Relaxed structures from a DFT study of an adlayer of N(CH3)2 on Co/Si-terminated CoSi(100)

They can include metastable forms and reference structures, such as a clean host or a free molecule. Learned potentials proposed many of the starting structures, and made any amorphous part.

A slab (C2Co48H6NSi48), relaxed in rev-vdW-DF2 with the first 48 atoms held:
105
Lattice="12.4992 0 0 -3.1248 9.3744 0 0 0 25" pbc="T T F"
Co 0 2.219 6
Co 6.25 2.219 6
Co 3.125 5.344 6
Co 9.374 5.344 6
Co 0 8.469 6
Co 6.25 8.469 6
Si 0.983 0 6.055
Si 7.232 0 6.055
Si 4.107 3.125 6.055
Si 10.357 3.125 6.055
Si 0.983 6.25 6.055
Si 7.232 6.25 6.055
Si 4.687 0.58 6.874
Si 10.937 0.58 6.874
Co 2.468 1.562 6.929
Co 8.718 1.562 6.929
Si 1.562 3.704 6.874
Si 7.812 3.704 6.874
Co -0.657 4.687 6.929
Co 5.593 4.687 6.929
Si -1.562 6.829 6.874
Si 4.687 6.829 6.874
Co 2.468 7.812 6.929
Co 8.718 7.812 6.929
Co 4.687 2.468 8.21
Co 10.937 2.468 8.21
Co 1.562 5.593 8.21
Co 7.812 5.593 8.21
Co -1.562 8.718 8.21
Co 4.687 8.718 8.21
Si 0.58 1.562 8.264
Si 6.829 1.562 8.264
Si 3.704 4.687 8.264
Si 9.954 4.687 8.264
Si 0.58 7.812 8.264
Si 6.829 7.812 8.264
Co 5.344 0 9.139
Co 11.594 0 9.139
Si 3.125 0.983 9.084
Si 9.374 0.983 9.084
Co 2.219 3.125 9.139
Co 8.469 3.125 9.139
Si 0 4.107 9.084
Si 6.25 4.107 9.084
Co -0.906 6.25 9.139
Co 5.344 6.25 9.139
Si 3.125 7.232 9.084
Si 9.374 7.232 9.084
Co 0.014 2.216 10.419
Co 6.257 2.218 10.422
Co 3.137 5.347 10.428
Co 9.385 5.335 10.423
Co 0.011 8.463 10.426
Co 6.268 8.472 10.43
Si 7.242 -0.001 10.49
Si 4.105 3.132 10.49
Si 10.354 3.117 10.493
Si 7.233 6.243 10.49
Si 0.983 6.25 10.496
Si -2.141 9.371 10.493
Si 4.684 0.571 11.296
Si 10.956 0.563 11.296
Co 2.483 1.536 11.309
Si 1.568 3.696 11.301
Si 7.819 3.693 11.316
Co -0.644 4.654 11.312
Co 5.605 4.673 11.312
Si -1.556 6.812 11.302
Si 4.697 6.831 11.31
Co 2.49 7.792 11.311
Co 8.737 7.773 11.308
Co 8.741 1.544 11.355
Co 4.723 2.502 12.604
Co 10.969 2.466 12.598
Co 1.61 5.616 12.612
Co 7.85 5.603 12.609
Co -1.511 8.73 12.608
Co 4.745 8.759 12.618
Si 6.827 1.567 12.728
Si 0.607 1.547 12.844
Si 9.963 4.642 12.832
Si 3.736 4.681 12.848
Si 0.613 7.793 12.849
Si 6.865 7.798 12.852
Co 2.214 3.074 13.402
Co -0.919 6.184 13.404
Co 5.331 6.217 13.426
Co 2.213 9.338 13.398
Co 8.489 9.312 13.39
Si 3.225 0.949 13.473
Co 8.393 3.102 13.532
Si 0.097 4.061 13.461
Si 6.313 4.096 13.499
Si 3.221 7.217 13.474
Si 9.473 7.18 13.465
Si 9.498 0.897 13.568
N 8.854 1.767 15.065
H 6.989 0.757 15.258
H 10.749 2.671 15.395
C 7.763 1.22 15.889
C 9.874 2.342 15.97
H 7.303 2.028 16.48
H 9.45 3.209 16.502
H 8.153 0.447 16.574
H 10.193 1.589 16.713

A slab (C2Co48H6NSi48), relaxed in rev-vdW-DF2 with the first 48 atoms held:
105
Lattice="12.4992 0 0 -3.1248 9.3744 0 0 0 25" pbc="T T F"
Co 0 2.219 6
Co 6.25 2.219 6
Co 3.125 5.344 6
Co 9.374 5.344 6
Co 0 8.469 6
Co 6.25 8.469 6
Si 0.983 0 6.055
Si 7.232 0 6.055
Si 4.107 3.125 6.055
Si 10.357 3.125 6.055
Si 0.983 6.25 6.055
Si 7.232 6.25 6.055
Si 4.687 0.58 6.874
Si 10.937 0.58 6.874
Co 2.468 1.562 6.929
Co 8.718 1.562 6.929
Si 1.562 3.704 6.874
Si 7.812 3.704 6.874
Co -0.657 4.687 6.929
Co 5.593 4.687 6.929
Si -1.562 6.829 6.874
Si 4.687 6.829 6.874
Co 2.468 7.812 6.929
Co 8.718 7.812 6.929
Co 4.687 2.468 8.21
Co 10.937 2.468 8.21
Co 1.562 5.593 8.21
Co 7.812 5.593 8.21
Co -1.562 8.718 8.21
Co 4.687 8.718 8.21
Si 0.58 1.562 8.264
Si 6.829 1.562 8.264
Si 3.704 4.687 8.264
Si 9.954 4.687 8.264
Si 0.58 7.812 8.264
Si 6.829 7.812 8.264
Co 5.344 0 9.139
Co 11.594 0 9.139
Si 3.125 0.983 9.084
Si 9.374 0.983 9.084
Co 2.219 3.125 9.139
Co 8.469 3.125 9.139
Si 0 4.107 9.084
Si 6.25 4.107 9.084
Co -0.906 6.25 9.139
Co 5.344 6.25 9.139
Si 3.125 7.232 9.084
Si 9.374 7.232 9.084
Co 0.011 2.213 10.425
Co 6.26 2.216 10.427
Co 3.135 5.342 10.426
Co 9.389 5.345 10.42
Co 0.013 8.467 10.429
Co 6.263 8.468 10.418
Si 0.984 0 10.488
Si 7.235 0 10.502
Si 4.105 3.123 10.494
Si 10.356 3.118 10.483
Si 7.238 6.244 10.484
Si 0.984 6.251 10.496
Si 4.694 0.572 11.306
Si 10.942 0.553 11.338
Co 2.48 1.534 11.314
Co 8.726 1.537 11.314
Si 1.564 3.694 11.302
Si 7.818 3.695 11.298
Co -0.647 4.662 11.303
Co 5.607 4.663 11.306
Si -1.558 6.821 11.307
Si 4.691 6.828 11.301
Co 2.496 7.79 11.314
Co 8.741 7.797 11.314
Co 4.729 2.492 12.613
Co 10.955 2.467 12.584
Co 1.609 5.615 12.611
Co 7.862 5.607 12.601
Co -1.526 8.742 12.613
Co 4.769 8.766 12.638
Si 6.867 7.778 12.747
Si 0.579 1.519 12.831
Si 3.731 4.67 12.847
Si 0.609 7.8 12.837
Si 6.857 1.556 12.859
Si 9.993 4.668 12.854
Co 2.196 3.068 13.403
Co 8.462 3.09 13.404
Co -0.907 6.199 13.402
Co 5.339 6.205 13.399
Co 2.214 9.325 13.413
Si 3.218 0.946 13.473
Si 0.082 4.063 13.456
Si 6.342 4.078 13.467
Si 3.234 7.207 13.472
Si 9.475 7.181 13.504
Co 8.462 9.251 13.528
Si 9.434 0.979 13.596
N 10.383 0.389 15.093
H 6.215 7.923 15.337
H 11.282 2.292 15.366
C 6.73 8.681 15.944
C 10.974 1.426 15.964
H 11.857 1.016 16.481
H 7.559 8.197 16.484
H 10.237 1.754 16.718
H 6.01 9.09 16.675

A slab (C4Co48H12N2Si48), relaxed in rev-vdW-DF2 with the first 48 atoms held:
114
Lattice="12.4992 0 0 -3.1248 9.3744 0 0 0 25" pbc="T T F"
Co 0 2.219 6
Co 6.25 2.219 6
Co 3.125 5.344 6
Co 9.374 5.344 6
Co 0 8.469 6
Co 6.25 8.469 6
Si 0.983 0 6.055
Si 7.232 0 6.055
Si 4.107 3.125 6.055
Si 10.357 3.125 6.055
Si 0.983 6.25 6.055
Si 7.232 6.25 6.055
Si 4.687 0.58 6.874
Si 10.937 0.58 6.874
Co 2.468 1.562 6.929
Co 8.718 1.562 6.929
Si 1.562 3.704 6.874
Si 7.812 3.704 6.874
Co -0.657 4.687 6.929
Co 5.593 4.687 6.929
Si -1.562 6.829 6.874
Si 4.687 6.829 6.874
Co 2.468 7.812 6.929
Co 8.718 7.812 6.929
Co 4.687 2.468 8.21
Co 10.937 2.468 8.21
Co 1.562 5.593 8.21
Co 7.812 5.593 8.21
Co -1.562 8.718 8.21
Co 4.687 8.718 8.21
Si 0.58 1.562 8.264
Si 6.829 1.562 8.264
Si 3.704 4.687 8.264
Si 9.954 4.687 8.264
Si 0.58 7.812 8.264
Si 6.829 7.812 8.264
Co 5.344 0 9.139
Co 11.594 0 9.139
Si 3.125 0.983 9.084
Si 9.374 0.983 9.084
Co 2.219 3.125 9.139
Co 8.469 3.125 9.139
Si 0 4.107 9.084
Si 6.25 4.107 9.084
Co -0.906 6.25 9.139
Co 5.344 6.25 9.139
Si 3.125 7.232 9.084
Si 9.374 7.232 9.084
Co 0.012 2.216 10.425
Co 6.262 2.216 10.425
Co 3.142 5.343 10.429
Co 9.391 5.343 10.429
Co 0.01 8.467 10.415
Co 6.26 8.467 10.415
Si 0.976 0.002 10.489
Si 7.225 0.002 10.489
Si 4.109 3.119 10.493
Si 10.358 3.119 10.493
Si 0.992 6.246 10.491
Si 7.241 6.246 10.491
Si 4.694 0.568 11.315
Si 10.944 0.568 11.315
Co 2.476 1.541 11.313
Co 8.726 1.541 11.313
Si 1.573 3.698 11.309
Si 7.822 3.698 11.309
Co -0.632 4.653 11.307
Co 5.618 4.653 11.307
Si -1.554 6.811 11.289
Si 4.696 6.811 11.289
Co 2.487 7.791 11.352
Co 8.737 7.791 11.352
Co 4.724 2.481 12.611
Co 10.974 2.481 12.611
Co 1.623 5.625 12.616
Co 7.873 5.625 12.616
Co -1.544 8.726 12.588
Co 4.706 8.726 12.588
Si 0.572 7.818 12.729
Si 6.822 7.818 12.729
Si 0.59 1.528 12.842
Si 6.84 1.528 12.842
Si 3.742 4.671 12.86
Si 9.992 4.671 12.861
Co 2.2 3.076 13.423
Co 8.45 3.076 13.423
Co -0.887 6.2 13.38
Co 5.363 6.2 13.38
Si 3.187 0.955 13.483
Si 9.437 0.955 13.483
Si 0.098 4.075 13.465
Si 6.347 4.075 13.465
Co 2.148 9.348 13.521
Co 8.397 9.348 13.521
Si 3.249 7.149 13.568
Si 9.499 7.149 13.568
N 2.606 8.021 15.07
N 8.856 8.021 15.07
H 0.731 7.033 15.26
H 6.982 7.031 15.26
H -1.741 8.905 15.393
H 4.509 8.903 15.394
C 1.514 7.478 15.893
C 7.764 7.478 15.893
C -2.616 8.584 15.971
C 3.634 8.583 15.971
H 0.096 0.081 16.506
H 6.347 0.081 16.506
H 1.068 8.287 16.496
H 7.316 8.287 16.495
H 1.897 6.693 16.57
H 8.147 6.694 16.571
H -2.302 7.826 16.713
H 3.947 7.825 16.714

A slab (C4Co48H12N2Si48), relaxed in rev-vdW-DF2 with the first 48 atoms held:
114
Lattice="12.4992 0 0 -3.1248 9.3744 0 0 0 25" pbc="T T F"
Co 0 2.219 6
Co 6.25 2.219 6
Co 3.125 5.344 6
Co 9.374 5.344 6
Co 0 8.469 6
Co 6.25 8.469 6
Si 0.983 0 6.055
Si 7.232 0 6.055
Si 4.107 3.125 6.055
Si 10.357 3.125 6.055
Si 0.983 6.25 6.055
Si 7.232 6.25 6.055
Si 4.687 0.58 6.874
Si 10.937 0.58 6.874
Co 2.468 1.562 6.929
Co 8.718 1.562 6.929
Si 1.562 3.704 6.874
Si 7.812 3.704 6.874
Co -0.657 4.687 6.929
Co 5.593 4.687 6.929
Si -1.562 6.829 6.874
Si 4.687 6.829 6.874
Co 2.468 7.812 6.929
Co 8.718 7.812 6.929
Co 4.687 2.468 8.21
Co 10.937 2.468 8.21
Co 1.562 5.593 8.21
Co 7.812 5.593 8.21
Co -1.562 8.718 8.21
Co 4.687 8.718 8.21
Si 0.58 1.562 8.264
Si 6.829 1.562 8.264
Si 3.704 4.687 8.264
Si 9.954 4.687 8.264
Si 0.58 7.812 8.264
Si 6.829 7.812 8.264
Co 5.344 0 9.139
Co 11.594 0 9.139
Si 3.125 0.983 9.084
Si 9.374 0.983 9.084
Co 2.219 3.125 9.139
Co 8.469 3.125 9.139
Si 0 4.107 9.084
Si 6.25 4.107 9.084
Co -0.906 6.25 9.139
Co 5.344 6.25 9.139
Si 3.125 7.232 9.084
Si 9.374 7.232 9.084
Co 0.011 2.211 10.417
Co 6.257 2.223 10.424
Co 3.136 5.344 10.427
Co 9.391 5.339 10.427
Co 0.014 8.463 10.419
Co 6.261 8.472 10.424
Si 7.238 0.006 10.489
Si 4.104 3.133 10.492
Si 10.352 3.111 10.494
Si 0.983 6.247 10.497
Si 7.242 6.241 10.486
Si -2.146 9.364 10.492
Si 4.682 0.57 11.294
Si 10.959 0.56 11.309
Co 2.476 1.528 11.309
Si 1.567 3.688 11.3
Si 7.823 3.701 11.327
Co -0.642 4.641 11.308
Co 5.608 4.675 11.312
Si -1.546 6.799 11.298
Si 4.685 6.831 11.302
Co 2.488 7.789 11.31
Co 8.746 7.775 11.344
Co 8.736 1.552 11.354
Co 4.722 2.502 12.604
Co 10.959 2.459 12.605
Co 1.614 5.607 12.61
Co 7.857 5.625 12.611
Co -1.524 8.703 12.59
Co 4.734 8.774 12.616
Si 6.826 1.575 12.733
Si 6.833 7.813 12.728
Si 0.587 1.517 12.841
Si 9.962 4.644 12.843
Si 3.739 4.678 12.86
Si 0.606 7.79 12.852
Co 2.206 3.059 13.398
Co -0.897 6.169 13.391
Co 5.333 6.23 13.412
Co 2.21 9.336 13.393
Si 3.219 0.936 13.458
Co 8.386 3.106 13.547
Si 0.097 4.043 13.454
Si 6.317 4.115 13.499
Si 3.226 7.218 13.473
Co 8.447 9.315 13.476
Si 9.484 0.91 13.603
Si 9.496 7.142 13.575
N 8.817 1.781 15.097
N 8.866 8.019 15.081
H 6.95 0.775 15.274
H 6.992 7.032 15.273
H 10.718 2.665 15.435
H -1.728 8.899 15.4
C 7.716 1.244 15.911
C 7.771 7.487 15.902
C 9.829 2.364 16.002
C -2.604 8.58 15.978
H 0.111 0.08 16.511
H 7.247 2.058 16.488
H 9.409 3.25 16.508
H 7.319 8.301 16.494
H 8.095 0.477 16.612
H 8.149 6.711 16.594
H -2.288 7.826 16.723
H 10.124 1.626 16.772

A slab (C4Co48H12N2Si48), relaxed in rev-vdW-DF2 with the first 48 atoms held:
114
Lattice="12.4992 0 0 -3.1248 9.3744 0 0 0 25" pbc="T T F"
Co 0 2.219 6
Co 6.25 2.219 6
Co 3.125 5.344 6
Co 9.374 5.344 6
Co 0 8.469 6
Co 6.25 8.469 6
Si 0.983 0 6.055
Si 7.232 0 6.055
Si 4.107 3.125 6.055
Si 10.357 3.125 6.055
Si 0.983 6.25 6.055
Si 7.232 6.25 6.055
Si 4.687 0.58 6.874
Si 10.937 0.58 6.874
Co 2.468 1.562 6.929
Co 8.718 1.562 6.929
Si 1.562 3.704 6.874
Si 7.812 3.704 6.874
Co -0.657 4.687 6.929
Co 5.593 4.687 6.929
Si -1.562 6.829 6.874
Si 4.687 6.829 6.874
Co 2.468 7.812 6.929
Co 8.718 7.812 6.929
Co 4.687 2.468 8.21
Co 10.937 2.468 8.21
Co 1.562 5.593 8.21
Co 7.812 5.593 8.21
Co -1.562 8.718 8.21
Co 4.687 8.718 8.21
Si 0.58 1.562 8.264
Si 6.829 1.562 8.264
Si 3.704 4.687 8.264
Si 9.954 4.687 8.264
Si 0.58 7.812 8.264
Si 6.829 7.812 8.264
Co 5.344 0 9.139
Co 11.594 0 9.139
Si 3.125 0.983 9.084
Si 9.374 0.983 9.084
Co 2.219 3.125 9.139
Co 8.469 3.125 9.139
Si 0 4.107 9.084
Si 6.25 4.107 9.084
Co -0.906 6.25 9.139
Co 5.344 6.25 9.139
Si 3.125 7.232 9.084
Si 9.374 7.232 9.084
Co 0.01 2.213 10.43
Co 6.259 2.217 10.418
Co 3.134 5.343 10.427
Co 9.39 5.343 10.417
Co 0.012 8.468 10.43
Co 6.264 8.471 10.414
Si 0.983 0.003 10.491
Si 4.107 3.126 10.503
Si 10.355 3.116 10.484
Si 7.237 6.237 10.473
Si 0.982 6.251 10.498
Si 4.116 9.368 10.493
Si 4.69 0.58 11.305
Si 10.941 0.553 11.345
Co 2.49 1.537 11.316
Co 8.732 1.543 11.311
Si 1.564 3.695 11.306
Si 7.817 3.677 11.331
Co -0.65 4.656 11.308
Co 5.596 4.664 11.308
Si -1.56 6.817 11.306
Si 4.69 6.829 11.298
Co 2.495 7.792 11.309
Co 8.737 7.793 11.306
Co 4.762 2.519 12.64
Co 10.942 2.464 12.597
Co 1.606 5.617 12.614
Co 7.835 5.586 12.569
Co -1.524 8.74 12.611
Co 4.777 8.763 12.636
Si 6.875 7.773 12.749
Si 0.578 1.523 12.836
Si 6.861 1.543 12.753
Si 9.962 4.641 12.842
Si 0.607 7.799 12.843
Si 3.732 4.68 12.867
Co 2.197 3.068 13.409
Co -0.92 6.189 13.399
Co 5.34 6.222 13.397
Co 2.213 9.334 13.405
Si 3.228 0.956 13.472
Co 8.462 3.022 13.505
Si 0.078 4.058 13.46
Si 3.233 7.215 13.467
Si 9.462 7.162 13.484
Co 8.474 9.241 13.52
Si 9.443 0.957 13.645
Si 6.323 4.107 13.595
N 10.425 0.335 15.117
N 7.271 3.523 15.102
H 6.296 7.847 15.346
H 6.245 1.675 15.351
H 11.291 2.251 15.401
H 8.166 5.427 15.361
C 11.022 1.365 15.989
C 6.741 2.447 15.957
C 7.853 4.567 15.966
C 6.8 8.609 15.959
H 11.929 0.966 16.472
H 7.566 1.977 16.519
H 8.734 4.165 16.495
H 7.641 8.135 16.492
H 6.006 2.854 16.674
H 7.111 4.903 16.714
H 6.077 8.994 16.701
H 10.303 1.662 16.775

A slab (C4Co48H12N2Si48), relaxed in rev-vdW-DF2 with the first 48 atoms held:
114
Lattice="12.4992 0 0 -3.1248 9.3744 0 0 0 25" pbc="T T F"
Co 0 2.219 6
Co 6.25 2.219 6
Co 3.125 5.344 6
Co 9.374 5.344 6
Co 0 8.469 6
Co 6.25 8.469 6
Si 0.983 0 6.055
Si 7.232 0 6.055
Si 4.107 3.125 6.055
Si 10.357 3.125 6.055
Si 0.983 6.25 6.055
Si 7.232 6.25 6.055
Si 4.687 0.58 6.874
Si 10.937 0.58 6.874
Co 2.468 1.562 6.929
Co 8.718 1.562 6.929
Si 1.562 3.704 6.874
Si 7.812 3.704 6.874
Co -0.657 4.687 6.929
Co 5.593 4.687 6.929
Si -1.562 6.829 6.874
Si 4.687 6.829 6.874
Co 2.468 7.812 6.929
Co 8.718 7.812 6.929
Co 4.687 2.468 8.21
Co 10.937 2.468 8.21
Co 1.562 5.593 8.21
Co 7.812 5.593 8.21
Co -1.562 8.718 8.21
Co 4.687 8.718 8.21
Si 0.58 1.562 8.264
Si 6.829 1.562 8.264
Si 3.704 4.687 8.264
Si 9.954 4.687 8.264
Si 0.58 7.812 8.264
Si 6.829 7.812 8.264
Co 5.344 0 9.139
Co 11.594 0 9.139
Si 3.125 0.983 9.084
Si 9.374 0.983 9.084
Co 2.219 3.125 9.139
Co 8.469 3.125 9.139
Si 0 4.107 9.084
Si 6.25 4.107 9.084
Co -0.906 6.25 9.139
Co 5.344 6.25 9.139
Si 3.125 7.232 9.084
Si 9.374 7.232 9.084
Co 0.013 2.212 10.419
Co 6.263 2.222 10.431
Co 3.137 5.336 10.423
Co 9.393 5.346 10.43
Co 0.017 8.472 10.412
Co 6.257 8.47 10.423
Si 7.23 0.011 10.492
Si 4.108 3.126 10.49
Si 10.361 3.117 10.5
Si 0.983 6.243 10.479
Si 7.239 6.248 10.489
Si -2.141 9.366 10.486
Si 4.689 0.573 11.305
Si 10.946 0.575 11.324
Co 2.484 1.543 11.32
Co 8.742 1.549 11.317
Si 1.567 3.671 11.338
Si 7.823 3.703 11.311
Co -0.647 4.65 11.309
Co 5.609 4.663 11.311
Si -1.541 6.814 11.287
Si 4.68 6.821 11.292
Co 2.476 7.788 11.298
Co 8.738 7.792 11.348
Co 4.722 2.493 12.615
Co 11.009 2.508 12.638
Co 1.587 5.591 12.569
Co 7.86 5.626 12.612
Co -1.53 8.71 12.589
Co 4.723 8.752 12.604
Si 6.824 7.816 12.733
Si 0.595 1.5 12.762
Si 6.859 1.56 12.845
Si 3.709 4.646 12.837
Si 9.988 4.68 12.879
Si 0.613 7.8 12.857
Co 8.457 3.089 13.43
Co -0.887 6.205 13.383
Co 5.322 6.207 13.39
Co 2.216 9.327 13.398
Si 3.219 0.925 13.494
Si 9.457 0.973 13.495
Co 2.206 2.998 13.524
Si 6.339 4.086 13.469
Si 9.488 7.137 13.539
Si 3.209 7.192 13.451
Co 8.407 9.338 13.528
Si 0.062 4.097 13.573
N 1.008 3.561 15.088
N 8.866 7.959 15.07
H 6.969 7.001 15.232
H 1.912 5.467 15.322
H -0.058 1.747 15.36
H -1.738 8.848 15.447
C 1.591 4.618 15.938
C 7.769 7.397 15.875
C 0.459 2.511 15.959
C -2.571 8.397 16
H 1.275 2.034 16.527
H 2.465 4.218 16.477
H 8.138 6.57 16.509
H 7.345 8.184 16.52
H -2.191 7.534 16.58
H -0.269 2.946 16.669
H 0.845 4.97 16.673
H -2.981 9.135 16.707

A slab (C6Co48H18N3Si48), relaxed in rev-vdW-DF2 with the first 48 atoms held:
123
Lattice="12.4992 0 0 -3.1248 9.3744 0 0 0 25" pbc="T T F"
Co 0 2.219 6
Co 6.25 2.219 6
Co 3.125 5.344 6
Co 9.374 5.344 6
Co 0 8.469 6
Co 6.25 8.469 6
Si 0.983 0 6.055
Si 7.232 0 6.055
Si 4.107 3.125 6.055
Si 10.357 3.125 6.055
Si 0.983 6.25 6.055
Si 7.232 6.25 6.055
Si 4.687 0.58 6.874
Si 10.937 0.58 6.874
Co 2.468 1.562 6.929
Co 8.718 1.562 6.929
Si 1.562 3.704 6.874
Si 7.812 3.704 6.874
Co -0.657 4.687 6.929
Co 5.593 4.687 6.929
Si -1.562 6.829 6.874
Si 4.687 6.829 6.874
Co 2.468 7.812 6.929
Co 8.718 7.812 6.929
Co 4.687 2.468 8.21
Co 10.937 2.468 8.21
Co 1.562 5.593 8.21
Co 7.812 5.593 8.21
Co -1.562 8.718 8.21
Co 4.687 8.718 8.21
Si 0.58 1.562 8.264
Si 6.829 1.562 8.264
Si 3.704 4.687 8.264
Si 9.954 4.687 8.264
Si 0.58 7.812 8.264
Si 6.829 7.812 8.264
Co 5.344 0 9.139
Co 11.594 0 9.139
Si 3.125 0.983 9.084
Si 9.374 0.983 9.084
Co 2.219 3.125 9.139
Co 8.469 3.125 9.139
Si 0 4.107 9.084
Si 6.25 4.107 9.084
Co -0.906 6.25 9.139
Co 5.344 6.25 9.139
Si 3.125 7.232 9.084
Si 9.374 7.232 9.084
Co 0.016 2.216 10.415
Co 6.268 2.225 10.43
Co 3.134 5.346 10.425
Co 9.39 5.347 10.41
Co 0.01 8.469 10.43
Co 6.259 8.46 10.42
Si 4.117 3.127 10.49
Si 10.362 3.112 10.469
Si 7.236 6.239 10.5
Si 0.981 6.263 10.485
Si -2.147 9.367 10.487
Si 4.11 9.369 10.502
Si 10.942 0.541 11.334
Si 4.693 0.578 11.308
Co 2.477 1.535 11.303
Co 8.724 1.528 11.307
Si 1.555 3.692 11.294
Si 7.831 3.697 11.292
Co -0.641 4.67 11.301
Si -1.562 6.804 11.34
Si 4.694 6.827 11.325
Co 2.487 7.798 11.316
Co 8.726 7.784 11.321
Co 5.629 4.673 11.357
Co 4.736 2.501 12.606
Co 10.964 2.458 12.557
Co 1.59 5.626 12.597
Co 7.884 5.611 12.632
Co -1.558 8.714 12.597
Co 4.752 8.758 12.641
Si 3.695 4.692 12.72
Si 9.998 4.657 12.759
Si 0.585 7.789 12.835
Si 6.838 7.76 12.771
Si 0.59 1.513 12.851
Si 6.862 1.558 12.886
Co 2.204 3.077 13.385
Co 8.488 3.088 13.384
Co 2.192 9.336 13.425
Si 3.201 0.95 13.454
Si 0.091 4.041 13.472
Co -0.886 6.128 13.501
Co 5.263 6.216 13.534
Si 3.19 7.227 13.494
Co 8.46 9.252 13.508
Si 9.452 0.975 13.574
Si 6.371 4.025 13.55
Si 9.454 7.176 13.652
N 10.395 0.439 15.098
N 5.679 4.828 15.069
N -1.996 6.602 15.124
H 3.816 3.8 15.191
H 11.317 2.334 15.319
H 9.64 4.68 15.414
H 6.182 8.016 15.372
H -1.259 8.575 15.363
H 7.504 5.812 15.473
C 10.98 1.496 15.941
C 4.583 4.234 15.851
C 6.693 5.317 16.019
C 10.147 5.468 15.991
C -1.429 7.673 15.964
C 6.711 8.772 15.97
H -1.438 5.041 16.436
H -0.467 7.345 16.394
H 11.844 1.094 16.496
H 4.969 3.425 16.5
H 4.114 5.01 16.479
H 7.522 8.283 16.537
H 7.111 4.475 16.606
H 10.231 1.866 16.668
H 6.233 6.034 16.719
H 5.992 9.214 16.686
H 9.48 5.802 16.808
H -2.124 7.917 16.789

A slab (C6Co48H18N3Si48), relaxed in rev-vdW-DF2 with the first 48 atoms held:
123
Lattice="12.4992 0 0 -3.1248 9.3744 0 0 0 25" pbc="T T F"
Co 0 2.219 6
Co 6.25 2.219 6
Co 3.125 5.344 6
Co 9.374 5.344 6
Co 0 8.469 6
Co 6.25 8.469 6
Si 0.983 0 6.055
Si 7.232 0 6.055
Si 4.107 3.125 6.055
Si 10.357 3.125 6.055
Si 0.983 6.25 6.055
Si 7.232 6.25 6.055
Si 4.687 0.58 6.874
Si 10.937 0.58 6.874
Co 2.468 1.562 6.929
Co 8.718 1.562 6.929
Si 1.562 3.704 6.874
Si 7.812 3.704 6.874
Co -0.657 4.687 6.929
Co 5.593 4.687 6.929
Si -1.562 6.829 6.874
Si 4.687 6.829 6.874
Co 2.468 7.812 6.929
Co 8.718 7.812 6.929
Co 4.687 2.468 8.21
Co 10.937 2.468 8.21
Co 1.562 5.593 8.21
Co 7.812 5.593 8.21
Co -1.562 8.718 8.21
Co 4.687 8.718 8.21
Si 0.58 1.562 8.264
Si 6.829 1.562 8.264
Si 3.704 4.687 8.264
Si 9.954 4.687 8.264
Si 0.58 7.812 8.264
Si 6.829 7.812 8.264
Co 5.344 0 9.139
Co 11.594 0 9.139
Si 3.125 0.983 9.084
Si 9.374 0.983 9.084
Co 2.219 3.125 9.139
Co 8.469 3.125 9.139
Si 0 4.107 9.084
Si 6.25 4.107 9.084
Co -0.906 6.25 9.139
Co 5.344 6.25 9.139
Si 3.125 7.232 9.084
Si 9.374 7.232 9.084
Co 0.015 2.218 10.412
Co 6.264 2.227 10.425
Co 3.132 5.347 10.424
Co 9.386 5.336 10.415
Co 0.011 8.468 10.423
Co 6.267 8.463 10.428
Si 4.116 3.135 10.489
Si 10.357 3.111 10.486
Si 7.232 6.233 10.508
Si 0.978 6.259 10.485
Si -2.143 9.368 10.483
Si 4.115 9.368 10.485
Si 10.958 0.548 11.292
Si 4.682 0.584 11.296
Co 2.479 1.542 11.297
Co 8.742 1.526 11.343
Si 1.553 3.695 11.296
Si 7.836 3.692 11.322
Co -0.648 4.665 11.316
Si -1.562 6.796 11.333
Si 4.696 6.824 11.323
Co 2.477 7.799 11.307
Co 8.726 7.763 11.315
Co 5.627 4.679 11.363
Co 10.974 2.443 12.585
Co 4.734 2.524 12.611
Co 1.584 5.626 12.6
Co 7.868 5.611 12.644
Co -1.538 8.716 12.571
Co 4.721 8.739 12.605
Si 6.831 1.568 12.737
Si 3.695 4.702 12.721
Si 9.971 4.626 12.775
Si 0.591 7.787 12.838
Si 0.611 1.538 12.867
Si 6.832 7.774 12.863
Si 3.212 0.963 13.45
Co 2.21 3.087 13.387
Co 8.481 9.298 13.39
Co 2.192 9.354 13.402
Si 9.483 0.876 13.547
Co 8.454 3.059 13.487
Si 0.093 4.047 13.484
Co -0.901 6.133 13.501
Co 5.24 6.23 13.549
Si 3.172 7.239 13.492
Si 6.369 4.046 13.611
Si 9.45 7.184 13.584
N 8.879 1.695 15.09
N 5.632 4.898 15.093
N -2.034 6.686 15.093
H 6.969 0.766 15.246
H 3.815 3.8 15.233
H -1.26 8.65 15.296
H 9.529 4.813 15.413
H 10.792 2.54 15.457
H 7.43 5.944 15.456
C 7.774 1.151 15.891
C 4.539 4.312 15.884
C -1.472 7.772 15.917
C 9.948 2.116 16.015
C 6.587 5.531 16.02
C 10.065 5.586 15.981
H -1.539 5.134 16.44
H 4.015 5.106 16.443
H -0.533 7.435 16.389
H 8.128 0.317 16.527
H 7.361 1.943 16.54
H 10.308 1.252 16.606
H 4.94 3.57 16.6
H 6.086 6.348 16.566
H 9.556 2.873 16.715
H -2.189 8.057 16.709
H 6.964 4.794 16.756
H 9.407 5.962 16.787
